Relaxed point defects in HfNbC (Pmn21)

Each is one defect in a periodic cell, named by the atoms that it adds and removes. Nearby atoms may have rearranged, and its site needn't be the most stable one. Unless it was free, the lattice is the bulk crystal's, which may come from another functional.

One interstitial H atom (C12HHf12Nb12), relaxed in r2SCAN with the lattice free:
37
Lattice="9.7201 -0.001 0.0012 6.4812 -5.1958 5.4039 -6.4802 -5.1922 -5.4014" pbc="T T T"
Hf -1.596 -5.321 -2.718
Hf 1.638 -5.319 -2.717
Hf 4.866 -5.326 -2.722
C 6.495 -6.553 -1.736
C 0.016 -6.548 -1.736
C 3.256 -6.547 -1.741
H 6.842 -3.865 -1.749
Nb 1.639 -7.671 -0.768
Nb 4.875 -7.674 -0.768
Nb 8.115 -7.675 -0.771
Nb 1.639 -2.478 -0.771
Nb 4.859 -2.471 -0.765
Nb 8.117 -2.497 -0.783
Hf 0.018 -10.265 -0.014
Hf 3.258 -10.27 -0.01
Hf 6.498 -10.274 -0.007
Hf 0.025 -5.082 -0.013
Hf 3.257 -5.075 -0.019
Hf 6.496 -5.101 0.004
C 1.637 -9.04 0.965
C 4.879 -9.038 0.968
C 8.117 -9.043 0.966
C 8.116 -3.857 0.967
C 1.638 -3.846 0.965
C 4.879 -3.85 0.966
Nb 3.254 -7.898 1.919
Nb 6.508 -7.907 1.927
Nb 9.734 -7.917 1.936
Nb 3.258 -2.714 1.923
Nb 6.499 -2.724 1.929
Nb 9.733 -2.721 1.923
Hf 4.876 -5.316 2.689
Hf 8.116 -5.32 2.689
Hf 11.356 -5.313 2.688
C 6.496 -6.547 3.672
C 9.736 -6.539 3.666
C 12.971 -6.53 3.669

One interstitial N atom (C24Hf24NNb24), relaxed in r2SCAN with the lattice free:
73
Lattice="-9.7099 0.0061 -5.4216 -9.71 -0.0061 5.4215 0 10.353 5.4107" pbc="T T T"
Nb -9.715 2.489 -3.479
C -9.712 3.85 -1.738
Nb -14.572 2.698 -0.778
Nb -11.311 2.698 -0.778
Nb -8.086 2.711 -0.762
Nb -4.847 2.699 -0.778
Hf -16.183 0.113 0.006
Hf -12.941 0.129 0.007
Hf -9.7 0.113 0.006
Hf -6.466 0.115 0.009
Hf -3.232 0.089 0.028
Hf -12.941 5.265 0.04
Hf -9.686 5.268 0.03
Hf -6.469 5.289 0.022
C -4.843 1.35 0.979
C -1.62 1.35 0.979
C -17.798 1.355 0.988
C -14.564 1.353 0.979
C -11.319 1.353 0.979
C -8.085 1.355 0.988
C -14.552 6.519 0.976
C -11.331 6.519 0.976
C -8.088 6.533 0.982
C -4.851 6.537 0.983
Nb -16.177 2.484 1.944
Nb -12.941 2.48 1.939
Nb -9.706 2.484 1.944
Nb -6.458 2.483 1.943
Nb -3.232 2.507 1.923
Nb -12.942 7.682 1.931
Nb -9.713 7.668 1.913
Nb -6.493 7.682 1.919
Hf -17.8 5.081 2.733
Hf -14.573 5.081 2.74
Hf -11.31 5.081 2.74
Hf -8.083 5.081 2.734
Hf -14.56 10.263 2.716
Hf -11.323 10.263 2.716
Hf -8.088 10.25 2.708
Hf -4.867 10.272 2.713
Hf -4.809 5.126 2.761
Hf -1.654 5.126 2.761
C -3.232 9.122 3.641
C -3.232 3.724 3.719
C -16.182 3.834 3.703
C -12.942 3.84 3.675
C -9.701 3.834 3.703
C -6.461 3.844 3.684
N -3.232 6.491 3.687
C -16.177 9.013 3.675
C -12.942 9.012 3.696
C -9.706 9.013 3.675
C -6.46 9.004 3.692
Nb -11.326 2.693 4.643
Nb -4.79 7.819 4.588
Nb -1.673 7.819 4.588
Nb -17.799 7.876 4.631
Nb -14.567 7.88 4.634
Nb -11.316 7.88 4.634
Nb -8.084 7.876 4.631
Nb -8.087 2.705 4.66
Hf -9.707 0.109 5.43
Hf -12.942 5.274 5.426
Hf -9.704 5.282 5.444
Hf -6.487 5.262 5.452
C -11.322 6.531 6.405
C -8.085 6.527 6.403
Nb -12.942 7.666 7.333
Nb -9.68 7.676 7.341
Nb -6.46 7.661 7.334
Hf -8.085 10.244 8.129
Hf -11.306 10.266 8.135
C -9.713 8.998 9.114

One interstitial Be atom (BeC24Hf24Nb24), relaxed in r2SCAN with the lattice free:
73
Lattice="-9.7263 0.007 -5.438 -9.7264 -0.0071 5.4379 0 10.3577 5.4248" pbc="T T T"
Nb -9.717 2.488 -3.498
C -9.724 3.847 -1.739
Nb -14.575 2.714 -0.787
Nb -11.335 2.714 -0.787
Nb -8.099 2.72 -0.773
Nb -4.854 2.713 -0.78
Hf -16.192 0.124 -0.013
Hf -12.955 0.138 -0.027
Hf -9.719 0.124 -0.013
Hf -6.474 0.131 -0.022
Hf -3.229 0.109 -0.015
Hf -9.707 5.301 0.004
Hf -6.476 5.306 -0.029
Hf -12.955 5.233 0.103
C -4.855 6.556 0.915
C -14.575 1.35 0.972
C -11.335 1.35 0.972
C -17.816 1.358 0.969
C -8.095 1.358 0.969
C -4.847 1.355 0.967
C -1.611 1.355 0.967
C -14.589 6.511 1.012
C -11.322 6.511 1.012
C -8.08 6.538 0.967
Nb -16.191 2.472 1.941
Nb -12.955 2.467 1.946
Nb -9.72 2.472 1.941
Nb -6.467 2.481 1.94
Nb -3.229 2.488 1.931
Nb -12.955 7.653 1.946
Nb -6.472 7.667 1.903
Nb -9.691 7.65 1.952
Hf -17.835 5.061 2.705
Hf -14.586 5.065 2.733
Hf -11.324 5.065 2.733
Hf -8.075 5.061 2.705
Hf -4.843 5.076 2.669
Hf -1.615 5.076 2.67
Hf -4.836 10.245 2.704
Hf -14.578 10.251 2.676
Hf -11.332 10.251 2.676
Hf -8.093 10.26 2.69
C -16.211 3.829 3.688
C -12.955 3.82 3.694
C -9.699 3.829 3.688
C -6.46 3.84 3.699
C -3.229 3.825 3.708
Be -3.229 6.729 3.671
C -3.229 8.936 3.678
C -16.209 9.037 3.67
C -12.955 9.021 3.668
C -9.701 9.037 3.67
C -6.481 9.031 3.655
Nb -17.826 7.898 4.647
Nb -14.599 7.887 4.59
Nb -11.311 7.887 4.59
Nb -8.084 7.898 4.647
Nb -11.331 2.706 4.658
Nb -8.085 2.713 4.665
Nb -4.899 7.919 4.744
Nb -1.559 7.919 4.744
Hf -9.711 0.124 5.416
Hf -12.955 5.287 5.405
Hf -9.708 5.299 5.409
Hf -6.477 5.294 5.442
C -11.329 6.549 6.353
C -8.104 6.531 6.405
Nb -12.955 7.749 7.15
Nb -9.713 7.66 7.341
Nb -6.494 7.643 7.39
Hf -11.349 10.238 8.142
Hf -8.091 10.253 8.128
C -9.703 9.024 9.093

One interstitial O atom (C24Hf24Nb24O), relaxed in r2SCAN with the lattice free:
73
Lattice="-9.7158 0.0066 -5.4138 -9.7159 -0.0066 5.4137 0 10.3611 5.4019" pbc="T T T"
Nb -9.715 2.505 -3.493
C -9.715 3.761 -1.715
O -9.715 6.482 -1.739
Nb -14.57 2.718 -0.768
Nb -11.346 2.701 -0.776
Nb -8.084 2.701 -0.776
Nb -4.86 2.718 -0.768
Hf -16.194 0.125 -0.005
Hf -12.959 0.116 -0.006
Hf -9.715 0.127 -0.001
Hf -6.471 0.116 -0.006
Hf -3.236 0.125 -0.005
Hf -9.715 5.249 0.045
Hf -12.971 5.282 0.009
Hf -6.459 5.282 0.009
C -17.818 1.351 0.97
C -14.573 1.355 0.977
C -11.339 1.353 0.97
C -8.091 1.353 0.97
C -4.856 1.355 0.977
C -1.612 1.351 0.97
C -14.57 6.539 0.972
C -11.325 6.524 0.952
C -8.105 6.524 0.952
C -4.859 6.539 0.972
Nb -16.198 2.481 1.933
Nb -12.956 2.482 1.938
Nb -9.715 2.48 1.934
Nb -6.474 2.482 1.938
Nb -3.232 2.481 1.934
Nb -12.941 7.669 1.904
Nb -9.715 7.677 1.923
Nb -6.489 7.669 1.904
Hf -17.831 5.103 2.737
Hf -14.572 5.08 2.712
Hf -11.343 5.083 2.722
Hf -8.087 5.083 2.722
Hf -4.857 5.08 2.712
Hf -1.599 5.103 2.737
Hf -14.572 10.251 2.689
Hf -11.334 10.268 2.699
Hf -8.096 10.268 2.699
Hf -4.857 10.251 2.689
C -16.197 3.846 3.669
C -12.955 3.838 3.691
C -9.715 3.843 3.67
C -6.474 3.838 3.691
C -3.232 3.846 3.669
C -16.197 9.009 3.684
C -12.95 9.02 3.66
C -9.715 9.023 3.671
C -6.479 9.02 3.66
C -3.232 9.009 3.684
Nb -11.33 2.701 4.635
Nb -8.099 2.701 4.635
Nb -17.848 7.853 4.582
Nb -14.568 7.888 4.626
Nb -11.334 7.889 4.623
Nb -8.095 7.889 4.623
Nb -4.861 7.888 4.626
Nb -1.582 7.853 4.582
Hf -9.715 0.094 5.423
Hf -12.951 5.293 5.426
Hf -9.715 5.287 5.407
Hf -6.478 5.293 5.426
C -11.33 6.537 6.394
C -8.1 6.537 6.394
Nb -12.972 7.672 7.338
Nb -9.715 7.704 7.281
Nb -6.458 7.672 7.338
Hf -11.347 10.27 8.106
Hf -8.083 10.27 8.106
C -9.715 9.093 9.046

One interstitial Mg atom (C24Hf24MgNb24), relaxed in r2SCAN with the lattice free:
73
Lattice="-0.0149 0.0039 -10.7706 -9.7515 0.0019 5.3712 0.0034 10.5171 5.3815" pbc="T T T"
Nb -4.88 2.794 -6.12
Nb -1.638 2.829 -6.095
Hf -6.495 0.206 -5.483
Hf -3.258 5.419 -5.456
Hf -3.234 0.137 -5.44
C -1.621 6.622 -4.47
C -8.11 1.371 -4.418
C -4.849 1.356 -4.435
C -1.604 1.384 -4.418
C -4.89 6.607 -4.449
Nb -3.283 7.777 -3.548
Nb -9.746 2.422 -3.381
Nb -6.475 2.444 -3.401
Nb -3.241 2.482 -3.44
Hf -8.088 4.975 -2.835
Hf -1.619 5.091 -2.774
Hf -1.63 10.344 -2.77
Hf -4.895 10.376 -2.763
Hf -4.838 5.122 -2.744
C -3.306 9.159 -1.803
C -9.744 3.886 -1.735
C -6.449 3.9 -1.74
C -3.227 3.895 -1.729
C -0.044 9.131 -1.694
C -6.505 9.176 -1.75
Nb -1.808 7.771 -1.159
Nb -4.892 8.051 -0.759
Nb -4.846 2.797 -0.737
Nb -1.608 2.798 -0.722
Nb -8.088 2.869 -0.695
Nb -8.099 8.105 -0.664
Hf -9.672 0.489 -0.301
Hf -6.493 0.203 -0.091
Hf -9.733 5.486 -0.14
Hf -6.471 5.453 -0.089
Hf -0.008 5.485 -0.072
Hf -3.261 0.161 -0.017
Hf -3.227 5.402 -0.034
Mg -0.939 8.915 0.794
C -8.101 1.409 0.972
C -4.876 1.383 0.962
C -1.626 1.375 0.99
C -8.105 6.608 0.951
C -4.858 6.63 0.952
C -1.596 6.675 0.994
Nb -9.725 7.74 1.919
Nb -9.736 2.482 1.973
Nb -6.495 2.462 1.978
Nb -3.245 2.477 1.964
Nb -6.484 7.713 1.979
Nb -3.243 7.741 1.956
Hf -1.614 5.045 2.606
Hf -8.118 5.075 2.6
Hf -4.867 5.103 2.63
Hf -8.119 10.296 2.567
Hf -4.87 10.358 2.63
Hf -1.639 10.516 2.81
C -6.49 3.898 3.65
C -3.247 3.901 3.649
C -9.746 3.911 3.656
C -6.498 9.147 3.664
C -3.245 9.182 3.662
Nb -4.865 8.056 4.642
Nb -8.117 2.832 4.689
Nb -8.134 8.109 4.704
Nb -1.623 8.077 4.679
Hf -6.483 5.446 5.29
Hf -9.736 0.184 5.352
C -8.094 6.604 6.367
Nb -6.477 7.694 7.372
Nb -9.603 7.409 7.772
Hf -8.157 10.275 7.933
C -9.744 9.199 9.102

One interstitial B atom (BC24Hf24Nb24), relaxed in r2SCAN with the lattice free:
73
Lattice="0 0.0147 -10.858 -9.7161 -0.0074 5.429 0 10.3666 5.4155" pbc="T T T"
Nb -4.859 2.731 -6.198
Nb -1.627 2.723 -6.217
Hf -6.476 0.131 -5.435
Hf -3.236 0.137 -5.436
Hf -3.25 5.308 -5.411
C -8.097 1.366 -4.455
C -4.857 1.37 -4.451
C -1.618 1.37 -4.454
C -4.86 6.558 -4.456
C -1.619 6.535 -4.43
Nb -9.715 2.509 -3.501
Nb -6.481 2.495 -3.487
Nb -3.234 2.494 -3.488
Nb -3.244 7.683 -3.495
Hf -8.119 5.113 -2.729
Hf -4.87 5.092 -2.709
Hf -1.632 5.091 -2.693
Hf -4.854 10.281 -2.731
Hf -1.62 10.279 -2.735
B -9.715 6.56 -1.752
C -6.48 9.046 -1.765
C -3.246 9.048 -1.755
C -9.715 3.776 -1.715
C -6.482 3.854 -1.732
C -3.248 3.851 -1.739
Nb -8.087 2.715 -0.788
Nb -4.855 2.723 -0.769
Nb -1.62 2.722 -0.773
Nb -8.129 7.874 -0.779
Nb -4.869 7.91 -0.794
Nb -1.634 7.911 -0.813
Hf -9.715 0.145 -0.013
Hf -6.477 0.13 -0.007
Hf -3.238 0.124 -0.006
Hf -6.464 5.301 0.018
Hf -3.245 5.314 -0.014
Hf -9.715 5.246 0.085
C -1.626 6.566 0.944
C -8.096 1.363 0.975
C -4.857 1.363 0.978
C -1.617 1.359 0.974
C -8.095 6.527 0.999
C -4.854 6.551 0.973
Nb -9.715 2.485 1.945
Nb -6.48 2.487 1.941
Nb -3.233 2.487 1.942
Nb -9.715 7.687 1.935
Nb -6.469 7.675 1.934
Nb -3.257 7.692 1.903
Hf -8.082 5.083 2.736
Hf -4.844 5.084 2.72
Hf -1.595 5.106 2.7
Hf -8.094 10.272 2.694
Hf -4.86 10.274 2.698
Hf -1.624 10.283 2.708
C -9.715 3.842 3.686
C -6.466 3.843 3.69
C -3.231 3.846 3.697
C -9.715 9.033 3.687
C -6.468 9.041 3.674
C -3.234 9.038 3.664
Nb -8.08 7.903 4.616
Nb -4.845 7.902 4.635
Nb -1.585 7.867 4.65
Nb -8.094 2.714 4.656
Hf -9.715 0.1 5.443
Hf -9.715 5.299 5.413
Hf -6.469 5.306 5.415
C -8.088 6.558 6.373
Nb -9.715 7.711 7.275
Nb -6.457 7.685 7.332
Hf -8.09 10.275 8.137
C -9.715 9.101 9.082

One interstitial F atom (C24FHf24Nb24), relaxed in r2SCAN with the lattice free:
73
Lattice="0 0.0117 -10.7817 -9.7385 -0.0059 5.3908 0 10.4167 5.3787" pbc="T T T"
Nb -4.869 2.716 -6.173
Nb -1.597 2.716 -6.173
Hf -6.48 0.127 -5.44
Hf -3.233 0.132 -5.441
Hf -3.233 5.203 -5.332
C -4.857 1.354 -4.45
C -1.609 1.354 -4.45
C -4.842 6.548 -4.49
C -1.624 6.548 -4.49
C -8.095 1.354 -4.448
Nb -9.719 2.47 -3.48
Nb -6.481 2.474 -3.472
Nb -3.233 2.474 -3.471
Nb -3.233 7.668 -3.481
Hf -4.856 10.289 -2.761
Hf -1.61 10.289 -2.761
Hf -8.099 5.078 -2.748
Hf -4.862 5.09 -2.724
Hf -1.604 5.09 -2.724
C -9.72 3.85 -1.758
C -6.475 9.067 -1.774
C -3.233 9.066 -1.781
C -6.481 3.857 -1.743
C -3.233 3.86 -1.747
Nb -8.107 2.735 -0.78
Nb -4.854 2.74 -0.776
Nb -1.612 2.74 -0.776
Nb -8.089 7.947 -0.786
Nb -4.854 7.939 -0.806
Nb -1.612 7.939 -0.806
Hf -6.485 0.144 -0.054
Hf -3.233 0.135 -0.052
Hf -9.713 5.331 -0.051
Hf -3.233 5.349 -0.06
Hf -9.724 0.121 -0.05
Hf -6.475 5.344 -0.041
C -8.109 1.348 0.943
C -4.857 1.347 0.94
C -1.609 1.347 0.94
C -8.103 6.562 0.94
C -4.844 6.571 0.961
C -1.622 6.571 0.961
Nb -3.233 7.802 1.779
Nb -9.724 2.468 1.919
Nb -6.485 2.464 1.911
Nb -3.233 2.464 1.913
Nb -9.736 7.678 1.892
Nb -6.485 7.681 1.922
Hf -4.881 5.03 2.636
Hf -1.585 5.03 2.636
Hf -8.105 5.072 2.643
Hf -8.104 10.277 2.631
Hf -4.861 10.301 2.631
Hf -1.605 10.301 2.631
C -6.485 3.844 3.633
C -3.233 3.798 3.641
C -9.723 3.851 3.648
F -3.233 6.461 3.615
C -9.729 9.061 3.617
C -6.488 9.063 3.638
C -3.233 9.092 3.617
Nb -8.098 2.73 4.611
Nb -8.115 7.941 4.605
Nb -4.878 7.972 4.603
Nb -1.588 7.972 4.603
Hf -9.72 0.138 5.337
Hf -6.491 5.325 5.34
Hf -9.729 5.338 5.35
C -8.101 6.556 6.331
Nb -9.719 7.675 7.313
Nb -6.469 7.672 7.282
Hf -8.1 10.271 8.022
C -9.716 9.057 9.029

One interstitial P atom (C24Hf24Nb24P), relaxed in r2SCAN with the lattice free:
73
Lattice="0 -0.0135 -10.3738 -9.7107 0.0068 5.1869 0 10.9403 -5.1735" pbc="T T T"
Nb -0.051 7.754 -13.371
Hf -1.618 10.531 -13.251
C -0.001 4.012 -12.009
C -1.618 6.858 -12.02
C -3.271 9.538 -11.988
Nb -1.618 8.684 -10.936
Nb -1.618 3.134 -10.812
Hf -3.273 5.874 -10.714
Nb -4.878 8.66 -10.749
C -1.618 1.414 -9.408
C -4.912 6.862 -9.388
P -1.618 7.044 -9.198
Nb -3.244 2.276 -8.219
Nb -6.501 7.757 -8.195
Hf -8.074 5.01 -8.062
Hf -4.865 4.981 -8.068
Hf -1.618 4.886 -8.034
Nb -3.493 7.772 -8.027
Hf -8.077 10.518 -8.034
Hf -4.873 10.534 -8.01
Hf -1.618 10.485 -8.027
C -6.475 4.023 -6.809
C -3.249 4.007 -6.8
C -9.676 9.544 -6.801
C -6.486 9.5 -6.761
C -3.23 9.544 -6.748
C -0.006 9.544 -6.748
Nb -8.083 3.147 -5.639
Nb -4.864 3.134 -5.637
Nb -1.618 3.093 -5.642
Nb -4.85 8.647 -5.584
Nb -8.069 8.667 -5.562
Hf -3.253 0.435 -5.453
Hf -9.674 5.881 -5.527
Hf -6.459 5.888 -5.468
Hf -3.256 5.872 -5.46
Nb -1.618 8.644 -5.544
Hf -6.473 0.423 -5.446
C -1.618 6.832 -4.317
C -8.088 1.425 -4.209
C -4.857 1.428 -4.205
C -1.618 1.384 -4.202
C -8.035 6.869 -4.201
C -4.844 6.891 -4.196
Nb -9.703 2.283 -3.033
Nb -6.475 2.293 -3.034
Nb -3.228 2.296 -3.038
Nb -0.008 2.296 -3.038
Nb -6.446 7.764 -3.008
Nb -3.185 7.768 -2.997
Hf -8.081 4.988 -2.881
Hf -4.873 5.016 -2.876
Hf -1.618 5.012 -2.877
Nb -9.454 7.778 -2.84
Hf -8.073 10.541 -2.823
Hf -4.87 10.525 -2.847
C -9.698 4.014 -1.613
C -6.472 4.03 -1.622
C -3.235 4.026 -1.635
C -6.461 9.507 -1.574
Nb -8.082 3.141 -0.45
Nb -4.863 3.154 -0.452
Nb -8.097 8.653 -0.397
Hf -9.694 0.442 -0.266
Hf -6.474 0.43 -0.259
Hf -3.246 0.442 -0.266
Hf -9.691 5.879 -0.273
Hf -6.488 5.894 -0.281
C -8.09 1.435 0.982
C -4.858 1.431 0.978
C -8.103 6.898 0.991
Nb -6.472 2.3 2.153
Hf -9.7 0.449 4.921
